Relaxed structures: amorphous SiO2/HfO2 with an oxide layer of 75% La and 25% Sc

Each slab has the added oxide between SiO2 below and HfO2 above. Learned potentials melted, quenched and relaxed it. DFT then relaxed only its middle, for up to 12 steps.

A slab (Hf24La6O108Sc2Si24), relaxed in r2SCAN:
164
Lattice="10.5 0 0 0 10.5 0 0 0 30" pbc="T T F"
O 5.676 0.878 5.492
O 5.989 3.707 5.624
O 4.788 8.552 5.708
O 7.83 5.786 5.9
O 5.156 6.067 6.255
O -0.001 6.681 6.347
Si 5.198 10.013 6.311
Si 5.959 2.256 6.374
Si 6.423 5.077 6.4
O 2.629 6.923 6.387
Si 4.192 7.309 6.614
O 8.448 8.192 6.748
O 2.158 2.069 6.769
O 1.403 4.589 6.764
Si 8.938 6.659 6.755
O 8.978 0.225 6.983
O 7.445 2.252 6.998
O 3.774 10.405 6.98
Si 1.363 6.176 7.087
O 10.113 2.678 7.29
O 6.44 9.789 7.332
O 4.737 2.256 7.474
Si 1.163 3.161 7.45
Si 8.029 9.513 7.54
Si 3.377 1.341 7.564
Si 8.837 1.728 7.595
O 6.666 4.734 7.994
O 4.245 7.67 8.212
O 8.926 6.031 8.265
O 1.363 6.406 8.715
O 6.693 7.176 8.835
Si 7.486 5.762 8.949
O 1.645 3.34 9.006
O 2.813 1.052 9.062
O 8.643 1.626 9.202
O 8.263 9.516 9.151
Si 5.213 7.354 9.452
Si 2.305 2.292 10.035
Si 8.573 0.265 10.108
O 4.599 6.13 10.311
Si 1.362 6.792 10.268
O 7.59 5.184 10.415
O 5.542 8.581 10.582
O 10.421 7.332 10.709
O 2.599 7.843 10.717
O 10.014 0.015 10.78
O 3.542 2.884 10.809
O 7.414 0.014 11.236
O 1.214 1.903 11.155
O 2.073 5.59 11.178
Si 3.429 6.496 11.404
O 5.842 3.433 11.467
O 7.979 7.84 11.591
Si 6.831 8.999 11.567
Si 7.128 4.346 11.734
Si 0.28 0.862 11.916
O 8.35 3.304 11.979
Si 9.493 7.402 12.049
Si 4.525 2.736 12.1
O 4.84 1.158 12.418
La 3.643 9.476 12.668
O 9.743 6.006 12.801
O 4.062 6.978 12.768
O 1.272 10.412 12.794
O 9.722 1.385 12.99
O 6.864 5.322 12.962
O 9.933 8.6 13.039
O 6.208 9.174 13.063
Si 8.797 2.668 13.392
O 3.917 3.428 13.407
Si 0.669 9.257 13.855
Sc 6.091 0.623 14.018
O 1.99 8.358 13.989
O 9.796 3.692 14.124
O 7.562 2.148 14.297
Si 10.053 5.295 14.265
La 5.853 6.634 14.37
O 4.357 10.297 14.717
O 1.036 5.491 14.848
O 8.882 5.857 15.219
O 0.154 9.71 15.279
La 2.719 3.574 15.382
O 3.773 5.707 15.779
O 6.664 0.271 15.945
La 1.965 7.374 16.183
O 0.933 2.342 16.347
O 6.481 5.735 16.345
O 4.64 2.23 16.513
O 4.498 8.186 16.647
La 8.866 10.223 16.573
Hf 4.8 10.194 16.729
La 6.746 3.014 16.946
Hf 8.524 6.152 17.13
O 7.688 8.039 17.1
O 10.369 7.215 17.205
Hf 4.735 6.266 17.47
O 3.477 0.421 18.025
O 10.034 4.549 18.016
Hf 0.415 2.72 18.126
O 5.06 4.338 18.135
O 9.088 1.533 18.341
O 2.289 3.546 18.435
O 7.648 4.764 18.41
O 1.851 8.843 18.355
O 6.039 9.836 18.417
O 2.962 6.223 18.46
Sc 4.019 2.478 18.567
O 9.261 9.389 18.696
Hf 0.257 7.924 19.049
Hf 7.237 8.306 19.04
O 6.047 2.114 19.108
O 5.921 6.729 19.256
O 8.749 6.898 19.37
O 0.871 1.154 19.494
Hf 2.486 10.291 19.773
Hf 6.033 4.762 19.889
Hf 2.269 5.001 19.895
Hf 9.384 5.013 19.932
Hf 9.589 0.337 20.014
Hf 5.567 0.395 20.134
O 0.678 6.313 20.099
O 3.808 1.374 20.27
O 0.521 3.836 20.44
O 4.114 4.21 20.493
O 4.173 9.345 20.491
O 0.552 9.383 20.548
O 7.547 9.701 20.524
O 7.735 3.992 20.64
O 2.368 0.038 22.155
O 5.868 0.041 22.156
O 9.36 0.043 22.156
O 2.369 5.288 22.154
O 5.866 5.291 22.154
O 9.36 5.292 22.155
O 2.372 2.762 22.346
O 2.373 8.012 22.348
O 5.873 2.764 22.352
O 9.372 2.766 22.352
O 5.873 8.015 22.352
O 9.371 8.017 22.352
Hf 0.622 3.878 22.639
Hf 4.122 3.879 22.639
Hf 7.621 3.882 22.641
Hf 0.623 9.128 22.639
Hf 4.123 9.129 22.64
Hf 7.621 9.132 22.643
Hf 2.372 1.293 23.739
Hf 5.872 1.294 23.742
Hf 9.371 1.296 23.741
Hf 2.373 6.542 23.737
Hf 5.873 6.542 23.741
Hf 9.371 6.545 23.74
O 0.619 -0.001 24.109
O 4.123 -0.001 24.111
O 7.617 0.003 24.116
O 0.619 5.249 24.107
O 4.122 5.248 24.11
O 7.617 5.252 24.113
O 0.625 2.441 24.165
O 4.12 2.441 24.166
O 7.623 2.444 24.167
O 0.625 7.69 24.165
O 4.122 7.69 24.166
O 7.624 7.693 24.168

A slab (Hf24La6O108Sc2Si24), relaxed in r2SCAN:
164
Lattice="10.5 0 0 0 10.5 0 0 0 29" pbc="T T F"
O 1.223 1.496 5.147
O 0.797 4.043 5.14
O 8.543 4.627 5.116
O 10.306 6.548 5.138
O 3.434 2.932 5.432
O 5.775 4.204 5.377
O 0.224 9.252 5.476
Si 10.056 5 5.621
Si 1.808 2.898 5.756
Si 1.114 0.074 5.929
Si 7.151 4.893 5.94
O 6.842 6.506 5.972
O 2.092 7.518 5.968
Si 0.482 7.724 6.02
O 2.669 10.062 5.982
Si 4.738 3.371 6.334
O 4.549 8.046 6.278
Si 3.081 8.616 6.616
Si 5.918 7.465 6.909
O 5.706 2.26 7.105
O 0.391 0.531 7.297
O 10.038 4.964 7.252
O 1.788 3.089 7.394
O 7.397 4.171 7.387
O 6.677 8.809 7.391
O 8.363 1.619 7.482
O 4.088 4.281 7.531
O 0.072 7.45 7.596
Si 7.131 2.637 7.872
Si 9.507 0.617 8.104
O 5.611 6.534 8.202
O 2.691 8.867 8.181
O 8.942 9.605 8.209
Si 2.647 4.184 8.266
O 1.87 5.605 8.256
Si 0.286 5.98 8.276
Si 7.537 9.067 8.737
O 4.426 0.206 9.068
O 6.531 2.15 9.338
O 7.777 7.558 9.344
O 9.847 1.366 9.507
Si 3.243 9.647 9.483
Si 6.573 6.48 9.634
O 2.796 3.707 9.768
O 10.275 5.87 9.78
O 6.839 10.087 9.789
Si 5.732 0.804 9.854
O 7.111 5.024 10.193
O 2.04 10.433 10.23
O 3.812 8.454 10.407
Si 9.809 2.204 10.881
O 4.085 5.754 10.908
O 0.089 3.616 11.004
O 6 7.234 11.011
Si 3.072 4.516 11.134
O 8.293 2.676 11.196
Si 0.19 5.234 11.219
O 5.157 1.087 11.352
Si 4.392 7.303 11.379
Si 7.36 3.999 11.514
O 1.774 5.357 11.65
Si 1.241 10.301 11.646
O 0.136 1.132 11.852
O 0.545 8.898 11.873
O 5.973 3.415 12.034
O 3.524 3.299 12.056
Si 4.815 2.356 12.347
O 10.019 6.134 12.338
O 7.925 4.794 12.78
O 2.167 0.221 12.909
O 3.983 7.681 12.868
La 8.012 7.316 13.172
La 1.287 7.383 13.524
O 4.64 1.804 13.837
Hf 0.884 1.548 13.967
O 9.488 2.285 14.088
O 1.956 3.16 14.106
O 6.785 9.499 14.125
La 4.512 9.677 14.346
O 9.698 7.761 14.543
Sc 8.571 3.943 14.644
O 10.479 0.005 15.097
O 7.455 6.044 15.093
O 2.44 8.689 15.232
La 8.152 0.462 15.371
Hf 3.428 2.768 15.425
O 2.332 1.042 15.522
O 10.165 4.74 15.579
O 1.885 6.109 15.762
O 4.797 7.551 15.811
O 7.458 2.829 15.903
O 5.048 4.058 15.918
Hf 5.794 5.894 16.232
Si 1.065 4.844 16.406
Hf 1.366 10.037 16.404
O 4.707 1.479 16.533
La 9.227 7.058 16.639
O 2.08 3.645 16.744
Hf 2.999 7.475 16.895
O 8.251 9.248 17.011
Hf 6.022 2.57 17.317
O 0.974 8.166 17.385
O 4.114 5.833 17.564
O 3.494 9.493 17.608
O 7.099 5.967 17.778
O 7.102 0.991 17.928
O 0.45 5.393 17.88
O 0.442 0.246 17.986
Hf 7.704 9.801 18.799
O 4.609 3.313 18.904
O 9.691 2.808 19.063
O 3.058 7.452 19.143
O 8.837 7.939 19.182
O 6.155 8.436 19.262
Hf 3.848 5.232 19.372
Hf 4.171 9.154 19.398
Hf 0.266 1.29 19.591
Hf 0.237 4.364 19.572
Hf 7.363 6.624 19.648
O 1.754 2.708 19.718
La 0.655 8.255 19.662
Sc 3.586 1.791 19.79
O 5.081 0.332 20.028
O 9.175 0.003 20.11
O 2.183 10.436 20.129
O 1.986 5.312 20.198
O 9.052 5.422 20.152
O 5.595 5.641 20.176
O 0.281 1.545 21.797
O 3.788 1.541 21.792
O 7.293 1.542 21.792
O 0.291 6.797 21.806
O 3.797 6.796 21.797
O 7.292 6.795 21.801
O 0.289 4.271 21.995
O 3.792 4.268 21.983
O 7.291 4.267 21.992
O 0.287 9.517 21.998
O 3.788 9.516 21.991
O 7.291 9.514 21.993
Hf 2.038 0.134 22.28
Hf 5.54 0.13 22.275
Hf 9.037 0.134 22.281
Hf 2.042 5.387 22.282
Hf 5.542 5.385 22.28
Hf 9.039 5.386 22.288
Hf 0.288 2.798 23.382
Hf 3.79 2.799 23.374
Hf 7.288 2.794 23.378
Hf 0.289 8.05 23.391
Hf 3.79 8.047 23.384
Hf 7.289 8.047 23.388
O 2.037 1.506 23.748
O 5.54 1.502 23.744
O 9.035 1.503 23.755
O 2.043 3.947 23.804
O 5.537 3.944 23.804
O 9.037 3.946 23.812
O 2.048 6.755 23.756
O 5.541 6.752 23.757
O 9.038 6.754 23.763
O 2.039 9.198 23.812
O 5.539 9.196 23.808
O 9.037 9.198 23.816

A slab (Hf24La6O108Sc2Si24), relaxed in r2SCAN:
164
Lattice="10.5 0 0 0 10.5 0 0 0 29" pbc="T T F"
O 5.078 5.465 5.111
O 4.267 8.167 5.058
O 4.216 2.88 5.186
O 3.462 0.288 5.301
O 9.48 2.924 5.498
O 1.594 2.156 5.58
O 6.843 3.628 5.55
Si 5.203 6.975 5.737
O 1.657 8.867 5.697
Si 5.261 3.991 5.811
O 6.788 7.422 5.839
Si 3.259 9.254 5.808
O 10.28 0.239 5.933
Si 3.172 1.799 5.857
O 8.656 5.58 6.021
Si 0.085 1.847 6.129
Si 8.335 3.964 6.125
O 9.494 8.159 6.069
Si 0.212 9.227 6.42
Si 8.275 7.118 6.501
O 4.516 6.729 7.177
O 4.916 3.97 7.423
O 3.715 9.208 7.378
O 3.427 1.845 7.468
O 0.013 2.103 7.731
O 8.313 3.641 7.705
O 0.502 9.185 8.039
O 8.092 7.309 8.121
Si 3.869 7.798 8.176
Si 4.4 2.756 8.397
Si 9.313 2.744 8.599
O 2.362 7.375 8.604
O 5.733 1.923 8.792
Si 1.038 8.168 9.165
O 8.314 1.635 9.308
O 4.788 7.846 9.506
Si 8.659 7.215 9.616
O 10.31 7.167 9.584
O 3.693 3.326 9.689
O 9.996 3.569 9.845
Si 6.857 2.022 9.936
O 7.796 6.03 10.29
O 1.483 9.136 10.385
O 6.909 3.549 10.461
O 8.242 8.541 10.473
O 2.847 1.022 10.648
Si 3.029 2.594 10.977
O 6.331 1.015 11.12
O 1.659 3.415 11.103
Si 4.581 7.875 11.105
Si 2.478 10.067 11.246
Si 7.475 4.801 11.321
Si 0.016 3.864 11.422
O 3.86 9.275 11.476
O 3.806 6.633 11.786
O 8.958 4.53 11.916
O 6.03 7.993 11.891
Si 7.62 8.417 11.959
O 0.747 5.267 12.157
O 3.853 3.149 12.265
Sc 2.733 4.956 12.357
O 6.469 5.08 12.55
O 10.35 2.703 12.616
Si 6.815 0.808 12.662
O 7.671 9.904 12.684
O 1.747 10.332 12.66
O 7.81 2.082 12.862
O 8.48 7.538 12.98
Si 9.2 2.35 13.713
O 5.816 0.905 13.911
La 9.733 5.555 13.983
La 5.641 3.455 14.082
La 5.04 7.033 14.18
Si 2.242 10.229 14.18
O 3.446 5.116 14.256
O 3.328 9.03 14.457
O 9.619 1.117 14.614
La 9.257 9.297 14.648
O 8.734 3.563 14.73
O 2.582 1.238 14.765
O 1.042 9.648 15.113
O 0.92 4.152 15.209
O 6.207 5.357 15.426
O 6.371 8.14 15.652
O 9.069 6.938 15.808
O 1.174 6.875 15.863
Hf 2.327 5.23 16.024
O 4.536 2.33 16.227
Si 3.189 1.366 16.273
O 3.739 6.988 16.336
Hf 2.313 8.557 16.366
O 8.267 9.97 16.456
Sc 7.233 6.555 16.586
La 5.949 10.256 16.573
O 3.472 10.339 16.718
La 10.019 3.036 16.913
O 2.494 2.091 17.577
O 0.899 5.035 17.628
Hf 10.188 6.767 17.563
O 0.463 8.736 17.627
O 0.278 1.032 17.773
O 8.678 5.185 17.808
O 3.466 4.848 17.863
O 8.163 1.496 17.963
O 8.565 8.09 18.203
Hf 9.323 10.207 18.162
Hf 4.296 6.901 18.345
O 2.83 8.27 18.285
Hf 4.343 2.94 18.358
O 5.519 8.634 18.48
O 5.33 1.175 18.62
O 6.263 6.27 18.553
O 6.062 3.571 19.106
Hf 1.457 1.374 19.479
Hf 7.038 1.651 19.542
O 0.634 3.21 19.522
Hf 1.763 4.881 19.501
Hf 7.572 4.882 19.479
O 0.639 6.704 19.497
Hf 7.134 8.204 19.551
Hf 1.44 8.665 19.672
O 7.884 10.146 19.823
O 0.146 10.197 19.877
O 3.159 3.087 19.977
O 3.305 6.412 20.034
O 2.737 10.256 20.037
O 8.363 3.14 20.107
O 8.247 6.618 20.193
O 1.828 1.392 21.694
O 7.078 1.389 21.695
O 1.828 4.89 21.696
O 7.076 4.891 21.696
O 1.828 8.391 21.693
O 7.079 8.387 21.694
O 4.356 1.391 21.895
O 9.608 1.388 21.894
O 4.356 4.893 21.894
O 9.606 4.885 21.895
O 4.357 8.391 21.892
O 9.607 8.388 21.892
Hf 3.246 3.142 22.179
Hf 8.495 3.136 22.18
Hf 3.245 6.643 22.179
Hf 8.496 6.637 22.179
Hf 3.246 10.14 22.179
Hf 8.496 10.139 22.179
Hf 0.584 1.386 23.282
Hf 5.831 1.389 23.281
Hf 0.582 4.885 23.282
Hf 5.831 4.891 23.282
Hf 0.581 8.387 23.28
Hf 5.833 8.389 23.281
O 1.879 3.138 23.652
O 4.686 3.143 23.707
O 7.126 3.138 23.651
O 9.938 3.136 23.707
O 1.88 6.641 23.653
O 4.689 6.643 23.706
O 7.13 6.642 23.653
O 9.939 6.637 23.704
O 1.879 10.138 23.652
O 4.688 10.139 23.706
O 7.128 10.142 23.651
O 9.938 10.137 23.706

A slab (Hf24La6O108Sc2Si24), relaxed in r2SCAN:
164
Lattice="10.5 0 0 0 10.5 0 0 0 29" pbc="T T F"
O 6.141 0.869 5.012
O 4.824 8.987 5.133
O 6.362 3.542 5.238
O 5.346 5.989 5.19
O 8.602 1.873 5.299
O 3.577 0.885 5.632
Si 7.016 2.098 5.639
Si 4.957 0.007 5.74
O 0.947 1.643 5.773
O 10.083 3.88 5.762
O 9.335 6.486 5.823
Si 5.143 7.518 5.8
O 1.465 5.712 5.866
Si 9.977 2.309 6.107
Si 5.979 4.816 6.168
Si 10.425 5.354 6.318
O 6.708 7.78 6.28
O 1.809 9.721 6.424
Si 2.174 0.802 6.453
Si 7.979 6.825 6.698
O 3.753 7.246 6.663
O 7.331 5.355 6.887
Si 2.366 6.455 7.017
O 6.782 2.084 7.251
O 5.356 10.391 7.337
O 5.014 4.557 7.449
O 1.222 7.476 7.562
O 9.706 1.882 7.654
Si 1.21 9.049 7.772
O 10.347 5.186 7.933
O 2.41 1.189 8.049
O 8.545 7.534 8.018
O 10.334 9.829 8.047
Si 6.513 0.741 8.108
O 2.702 5.34 8.144
O 7.905 10.429 8.127
Si 9.359 0.531 8.488
Si 4.13 4.897 8.765
Si 9.545 6.377 8.835
O 2.099 9.382 9.096
Si 2.567 0.389 9.476
O 6.242 1.197 9.64
O 3.845 3.642 9.794
O 10.44 7.363 9.788
O 8.763 5.482 9.966
O 4.739 5.838 9.953
O 4.005 0.237 10.102
O 9.54 0.828 10.069
O 1.75 1.09 10.701
Si 5.393 0.478 10.847
O 8.195 8.273 10.95
Si 4.274 4.651 11.029
Si 9.743 7.917 11.134
O 5.992 9.49 11.098
O 0.476 4.578 11.156
Si 9.439 5.081 11.391
Si 9.699 0.245 11.564
O 10.461 9.279 11.622
O 2.974 5.211 11.882
Si 7.298 9.181 11.973
O 5.265 4.122 12.092
O 8.206 0.096 12.183
O 9.756 6.614 12.178
O 5.416 1.208 12.267
Si 1.684 1.397 12.298
O 8.649 4.13 12.338
Si 1.569 4.492 12.336
O 0.053 1.182 12.586
O 2.015 2.956 12.614
La 6.899 2.879 13.21
O 2.453 0.51 13.391
O 7.09 8.588 13.41
O 1.183 5.203 13.726
O 6.429 5.183 14.016
La 4.139 4.807 14.254
Sc 10.232 6.545 14.258
O 4.825 2.768 14.704
O 10.365 8.383 14.674
La 4.642 0.528 14.767
O 7.057 1.075 15.258
Si 7.343 5.29 15.323
O 8.527 6.401 15.251
La 1.018 10.277 15.266
O 8.029 3.79 15.445
La 7.995 9.046 15.465
O 3.414 6.492 15.786
O 5.728 8.977 15.801
O 2.913 10.321 16.302
O 9.527 0.522 16.356
Hf 8.169 2.03 16.526
O 6.238 5.772 16.454
Hf 4.85 7.421 16.653
O 0.865 9.004 18.046
O 7.988 8.989 18.041
O 0.586 3.612 18.084
O 7.971 3.589 18.1
O 4.686 3.662 18.129
La 2.607 4.913 18.091
O 4.359 8.784 18.116
O 7.754 1.044 18.222
O 0.637 6.27 18.216
O 4.473 0.881 18.317
O 0.975 0.957 18.279
O 4.649 6.296 18.348
O 7.975 6.148 18.411
Hf 2.694 10.229 18.461
Hf 9.737 10.174 18.536
Hf 6.229 4.907 18.644
Hf 9.644 4.926 18.737
Sc 6.125 10.17 18.665
Hf 4.438 2.331 19.74
Hf 0.917 7.589 19.734
Hf 0.922 2.347 19.753
O 2.654 3.4 19.816
Hf 7.924 7.619 19.791
Hf 7.889 2.32 19.879
Hf 4.352 7.599 19.889
O 2.632 8.776 19.933
O 6.168 8.683 19.98
O 9.676 8.734 19.98
O 6.24 3.489 20.099
O 2.69 0.941 20.216
O 9.621 0.928 20.165
O 9.621 3.487 20.164
O 2.651 6.266 20.174
O 6.21 0.946 20.277
O 6.186 6.174 20.289
O 9.699 6.221 20.317
O 0.922 2.103 21.928
O 4.416 2.106 21.926
O 7.924 2.103 21.924
O 0.921 7.352 21.923
O 4.416 7.355 21.922
O 7.924 7.353 21.92
O 0.927 4.825 22.118
O 4.424 4.829 22.117
O 7.926 4.827 22.112
O 0.925 10.076 22.117
O 4.424 10.08 22.116
O 7.925 10.078 22.118
Hf 2.674 0.697 22.41
Hf 6.176 0.695 22.409
Hf 9.676 0.694 22.41
Hf 2.674 5.946 22.409
Hf 6.176 5.944 22.404
Hf 9.677 5.944 22.405
Hf 0.925 3.359 23.512
Hf 4.424 3.362 23.509
Hf 7.926 3.361 23.505
Hf 0.924 8.608 23.507
Hf 4.424 8.611 23.507
Hf 7.925 8.607 23.505
O 2.674 2.07 23.882
O 6.174 2.07 23.877
O 9.675 2.067 23.88
O 2.677 4.512 23.939
O 6.178 4.51 23.932
O 9.674 4.51 23.934
O 2.672 7.319 23.878
O 6.175 7.318 23.872
O 9.674 7.316 23.875
O 2.676 9.761 23.936
O 6.175 9.759 23.935
O 9.675 9.757 23.937

A slab (Hf24La6O108Sc2Si24), relaxed in r2SCAN:
164
Lattice="10.5 0 0 0 10.5 0 0 0 29" pbc="T T F"
O 1.266 4.502 5.063
O 9.204 5.132 5.24
O 0.423 7.21 5.171
O 2.024 1.841 5.388
O 6.231 4.824 5.428
O 7.524 7.031 5.497
O 1.295 9.807 5.456
Si 0.225 5.643 5.627
O 9.134 9.117 5.611
O 6.347 9.361 5.578
O 3.734 3.728 5.772
Si 7.704 5.474 5.834
Si 2.143 3.384 5.892
Si 0.193 8.676 5.896
O 3.873 10.435 5.98
Si 2.305 0.413 6.122
Si 7.675 8.526 6.058
Si 4.957 4.532 6.456
Si 5.14 9.681 6.653
O 4.251 5.845 7.095
O 0.579 5.734 7.221
O 1.551 3.405 7.434
O 7.866 5.01 7.383
O 4.654 8.32 7.392
O 0.396 8.59 7.488
O 2.048 0.667 7.705
O 5.615 3.677 7.673
O 7.579 8.41 7.684
O 5.914 10.472 7.855
O 7.849 2.363 8.122
Si 7.139 3.821 8.202
Si 4.088 7.032 8.182
O 10.104 0.927 8.256
Si 1.022 4.642 8.346
O 2.556 7.418 8.532
Si 7.001 9.549 8.678
Si 1.189 8.236 8.836
Si 1.05 0.63 8.905
Si 8.766 1.411 9.025
O 10.317 4.013 9.239
O 8.031 0.046 9.38
O 2.163 4.977 9.432
O 4.843 6.682 9.566
O 1.374 9.697 9.603
O 6.794 3.958 9.828
O 0.239 7.459 9.893
O 6.329 8.84 9.929
O 1.369 1.804 9.983
O 9.286 2.113 10.406
Si 0.209 2.91 10.388
Si 5.269 7.872 10.636
O 4.947 1.953 10.726
Si 5.942 3.186 11.054
O 3.953 8.637 11.05
La 2.866 5.009 11.541
Si 10.461 7.496 11.496
La 3.542 0.331 11.756
O 0.709 3.542 11.763
O 6.106 7.131 11.789
O 8.888 7.177 11.776
O 7.208 2.581 11.981
O 5.123 4.229 12.05
O 9.05 0.267 12.153
O 0.842 6.315 12.153
O 0.35 8.866 12.243
Si 7.479 6.994 12.621
O 1.149 0.766 12.736
Si 8.173 1.53 12.712
Si 10.408 10.259 12.928
O 7.579 5.427 13.009
La 9.873 4.823 13.296
O 3.472 1.661 13.616
O 9.237 2.374 13.643
O 4.573 9.117 13.691
O 7.234 0.813 13.842
O 1.992 4.356 13.923
O 7.411 8.037 13.865
Sc 1.749 2.245 14.027
La 6.132 4.344 14.485
Sc 6.426 9.637 14.482
O 10.11 10.101 14.544
O 4.438 6.309 14.566
Si 4.068 7.941 14.708
O 2.456 7.687 14.932
Hf 8.89 1.195 15.452
Hf 2.629 5.401 15.487
O 8.196 5.515 15.478
O 0.346 5.724 15.475
O 4.05 3.929 15.73
O 0.427 2.122 15.757
O 7.605 2.729 15.799
O 4.805 8.55 16.102
O 7.64 10.118 16.07
Si 9.497 5.465 16.351
La 0.716 8.415 16.386
O 2.076 4.218 17.266
O 9.507 4.167 17.355
O 2.537 6.661 17.383
La 7.633 8.175 17.378
O 5.964 4.276 17.479
O 9.538 6.675 17.458
O 9.189 1.588 17.593
O 2.542 1.726 17.642
O 5.736 1.744 17.647
Hf 4.131 3.143 17.567
Hf 0.67 2.713 17.694
Hf 7.488 2.951 17.794
O 5.718 6.949 17.826
O 2.243 9.341 17.822
Hf 3.955 8.025 17.945
O 9.805 9.379 17.941
Hf 9.185 0.252 19.137
Hf 2.565 0.363 19.104
O 4.033 4.399 19.125
Hf 2.215 5.481 19.111
O 4.379 9.659 19.058
O 7.404 9.692 19.09
Hf 5.859 0.487 19.23
Hf 5.929 5.519 19.151
Hf 9.446 5.512 19.25
O 0.589 4.155 19.334
O 7.714 4.348 19.274
O 0.631 1.259 19.412
O 7.582 1.701 19.616
O 7.712 6.809 19.615
O 4.106 1.632 19.694
O 0.632 6.745 19.659
O 3.95 6.882 19.656
O 2.356 0.416 21.282
O 5.862 0.413 21.288
O 9.352 0.416 21.286
O 2.361 5.67 21.283
O 5.864 5.662 21.286
O 9.36 5.665 21.283
O 2.361 2.94 21.484
O 5.861 2.937 21.491
O 9.359 2.941 21.487
O 2.359 8.193 21.468
O 5.858 8.186 21.476
O 9.356 8.19 21.473
Hf 0.608 1.826 21.772
Hf 4.109 1.826 21.778
Hf 7.61 1.823 21.779
Hf 0.607 7.075 21.761
Hf 4.106 7.073 21.766
Hf 7.608 7.071 21.766
Hf 2.361 4.412 22.869
Hf 5.862 4.408 22.873
Hf 9.363 4.411 22.871
Hf 2.357 9.656 22.862
Hf 5.859 9.654 22.866
Hf 9.357 9.655 22.865
O 0.604 0.445 23.237
O 4.104 0.444 23.241
O 7.606 0.443 23.246
O 0.61 5.701 23.234
O 4.108 5.699 23.238
O 7.613 5.699 23.241
O 0.612 3.26 23.3
O 4.11 3.26 23.305
O 7.612 3.258 23.307
O 0.609 8.505 23.288
O 4.105 8.504 23.292
O 7.607 8.502 23.293

A slab (Hf24La6O108Sc2Si24), relaxed in r2SCAN:
164
Lattice="10.5 0 0 0 10.5 0 0 0 29" pbc="T T F"
O 4.432 2.27 5.036
O 1.666 3.479 5.153
O 6.175 0.134 5.321
O 9.395 3.806 5.38
O 7.003 2.709 5.454
O 8.606 9.774 5.705
Si 5.783 1.675 5.763
Si 3.135 2.977 5.769
O 7.207 5.324 5.996
O 6.801 7.912 5.978
O 0.163 8.031 6.028
Si 0.353 3.848 6.104
Si 7.929 3.869 6.107
Si 7.053 9.508 6.148
O 0.58 0.2 6.261
O 3.737 4.37 6.334
Si 10.016 9.482 6.444
O 2.503 6.864 6.481
O 0.433 5.36 6.721
O 2.725 1.775 6.774
Si 6.63 6.561 6.883
Si 0.928 6.899 6.934
Si 3.577 5.791 7.08
O 5.041 6.431 7.172
Si 1.262 1.297 7.264
O 0.365 2.667 7.251
O 5.627 1.62 7.398
O 8.175 3.65 7.693
O 6.676 9.743 7.721
O 9.646 9.429 8.013
O 7.392 6.573 8.328
Si 6.426 0.661 8.455
O 2.892 5.455 8.511
O 0.65 7.372 8.489
O 1.536 0.612 8.693
O 7.923 1.244 8.718
Si 8.149 2.842 9.082
Si 10.139 8.424 9.185
O 2.45 3.058 9.717
O 5.722 0.323 9.825
Si 3.167 4.537 9.83
O 9.356 3.579 9.932
Si 7.46 6.895 9.884
O 4.81 4.514 9.979
O 8.832 7.723 9.954
Si 2.023 1.476 10.054
O 6.864 3.018 10.083
O 0.427 8.963 10.447
O 3.354 0.804 10.607
O 6.168 7.536 10.573
O 7.509 5.382 10.675
Si 6.097 4.186 10.91
Si 4.786 0.33 11.145
O 2.598 5.33 11.102
O 0.879 1.339 11.198
Si 9.108 4.653 11.169
O 9.992 5.937 11.461
O 4.572 9.284 11.615
Si 5.404 7.966 11.957
Hf 10.384 7.994 12.079
O 8.681 9.347 12.089
O 5.45 1.206 12.291
O 8.721 3.782 12.436
O 5.822 4.009 12.435
Si 2.856 6.07 12.528
O 4.347 6.852 12.493
O 1.736 7.251 12.719
Si 0.964 0.833 12.789
La 7.834 1.417 12.998
O 0.889 9.659 12.997
O 6.531 8.1 13.137
O 2.423 1.214 13.342
Si 8.005 8.83 13.456
O 10.213 1.379 13.636
O 2.908 4.963 13.684
La 4.067 2.732 13.88
O 9.042 7.631 13.852
Hf 2.498 8.954 14.259
Sc 8.453 4.36 14.37
O 4.376 9.342 14.521
O 7.96 10.055 14.48
O 7.824 2.621 14.913
O 7.229 5.634 15.155
O 2.77 7.252 15.204
O 9.932 5.287 15.32
La 5.246 7.029 15.32
O 5.103 1.504 15.413
O 2.141 10.125 15.769
La 1.677 5.386 15.863
Hf 8.748 6.911 15.935
La 10.127 0.263 15.999
O 3.091 3.514 16.174
O 7.116 8.02 16.348
O 10.168 8.313 16.37
Hf 4.245 10.415 16.358
O 4.528 8.473 16.95
La 6.706 2.382 17.1
O 8.63 1.315 17.535
O 5.966 10.477 17.643
Si 3.06 2.901 17.717
O 1.781 1.914 17.864
O 5.236 6.455 17.906
O 8.881 6.516 17.88
O 1.585 6.703 17.938
O 4.497 2.16 18.02
O 3.312 10.224 18.228
O 10.46 10.187 18.224
Hf 6.504 8.18 18.302
Hf 10.368 8.146 18.429
Hf 3.324 8.078 18.575
O 2.949 4.217 18.718
O 7.018 4.244 18.913
O 8.348 8.988 18.946
O 10.353 4.365 19.173
Hf 8.71 0.465 19.347
Hf 1.603 0.472 19.371
O 1.617 8.857 19.361
Hf 4.978 0.459 19.453
Sc 5.335 5.347 19.5
Hf 8.618 5.309 19.501
O 5.03 8.884 19.512
Hf 1.496 5.391 19.566
O 6.86 1.269 19.889
O 6.891 6.715 19.929
O 3.35 6.603 20.004
O 10.334 6.799 20.035
O 3.295 1.382 20.127
O 10.358 1.376 20.065
O 1.603 0.207 21.657
O 5.105 0.211 21.657
O 8.611 0.207 21.658
O 1.602 5.457 21.658
O 5.101 5.46 21.656
O 8.611 5.458 21.658
O 5.099 2.738 21.85
O 1.603 2.735 21.853
O 8.6 2.736 21.855
O 1.599 7.985 21.857
O 5.099 7.987 21.853
O 8.597 7.984 21.856
Hf 3.35 1.624 22.14
Hf 6.849 1.626 22.142
Hf 10.351 1.622 22.141
Hf 3.348 6.875 22.142
Hf 6.847 6.874 22.144
Hf 10.348 6.872 22.144
Hf 1.602 4.209 23.242
Hf 5.1 4.21 23.241
Hf 8.603 4.209 23.242
Hf 1.6 9.46 23.243
Hf 5.1 9.46 23.242
Hf 8.6 9.459 23.242
O 3.35 0.255 23.613
O 6.852 0.254 23.612
O 10.352 0.253 23.615
O 3.35 5.505 23.615
O 6.851 5.503 23.613
O 10.353 5.503 23.617
O 3.352 3.063 23.667
O 6.848 3.064 23.666
O 10.352 3.063 23.665
O 3.351 8.315 23.668
O 6.846 8.313 23.67
O 10.347 8.312 23.667
